Relaxed surfaces of Sc2GeP (Cmcm)

Miller indices refer to the conventional cell with roughly a = 3.9 Å, b = 20.8 Å, c = 3.8 Å. A slab's termination, or an adsorbate's site, needn't be the most stable one. Unless it was free, the lattice is the bulk crystal's, which may come from another functional.

A (010) slab (2 Ge, 2 P and 4 Sc atoms), relaxed in RPBE with the first 4 atoms held:
8
Lattice="3.7963 0 0 0 3.9487 0 0 0 22.8546" pbc="T T F"
Sc 0.949 0 6.326
Ge 2.847 1.974 6.508
Ge 0.949 1.974 8.531
Sc 2.847 0 8.987
P 2.847 0 11.541
Sc 0.949 1.974 11.614
Sc 2.847 0 14.112
P 0.949 1.974 14.28

A (010) slab (2 Ge, 2 P and 4 Sc atoms), relaxed in RPBE with the first 4 atoms held:
8
Lattice="3.7963 0 0 0 3.9487 0 0 0 22.8546" pbc="T T F"
P 0.949 1.974 6.117
Sc 2.847 0 6.259
P 2.847 0 8.815
Sc 0.949 1.974 8.81
Sc 2.847 0 11.382
Ge 0.949 1.974 11.819
Ge 2.847 1.974 13.847
Sc 0.949 0 14.031

A (010) slab with O added as an adsorbate (4 Ge, 1 O, 4 P and 8 Sc atoms), relaxed in RPBE with the first 8 atoms held:
17
Lattice="3.7963 3.9487 0 -3.7963 3.9487 0 0 0 22.8546" pbc="T T F"
P 0.949 1.974 6.117
P 0.949 5.923 6.117
Sc -0.949 3.949 6.259
Sc 2.847 3.949 6.259
Sc 0.949 1.974 8.81
P -0.949 3.949 8.815
P 2.847 3.949 8.815
Sc 0.949 5.923 8.81
Sc -0.952 3.949 11.407
Sc 2.845 3.947 11.407
Ge 0.944 1.974 11.652
Ge 0.948 5.922 11.808
Ge -0.553 1.978 13.704
Ge -1.355 5.927 13.703
Sc -2.852 3.558 14.32
Sc 0.944 4.349 14.324
O 0.939 5.93 15.449

A (010) slab (4 Ge, 4 P and 8 Sc atoms), relaxed in RPBE with the first 8 atoms held:
16
Lattice="3.7963 3.9487 0 -3.7963 3.9487 0 0 0 22.8546" pbc="T T F"
P 0.949 1.974 6.117
P 0.949 5.923 6.117
Sc -0.949 3.949 6.259
Sc 2.847 3.949 6.259
Sc 0.949 1.974 8.81
P -0.949 3.949 8.815
P 2.847 3.949 8.815
Sc 0.949 5.923 8.81
Sc -0.952 3.953 11.377
Sc 2.845 3.951 11.377
Ge 0.949 1.976 11.823
Ge 0.946 5.924 11.811
Ge -0.943 1.975 13.825
Ge -0.956 5.924 13.828
Sc -2.847 3.943 14.022
Sc 0.95 3.954 14.023

A (010) slab with S added as an adsorbate (4 Ge, 4 P, 1 S and 8 Sc atoms), relaxed in RPBE with the first 8 atoms held:
17
Lattice="3.7963 3.9487 0 -3.7963 3.9487 0 0 0 22.8546" pbc="T T F"
P 0.949 1.974 6.117
P 0.949 5.923 6.117
Sc -0.949 3.949 6.259
Sc 2.847 3.949 6.259
Sc 0.949 1.974 8.81
P -0.949 3.949 8.815
P 2.847 3.949 8.815
Sc 0.949 5.923 8.81
Sc -0.953 3.949 11.392
Sc 2.841 3.949 11.392
Ge 0.943 1.973 11.74
Ge 0.945 5.926 11.841
Ge -0.755 1.981 13.699
Ge -1.153 5.927 13.694
Sc -2.854 3.793 14.253
Sc 0.943 4.115 14.257
S 0.946 5.93 15.921
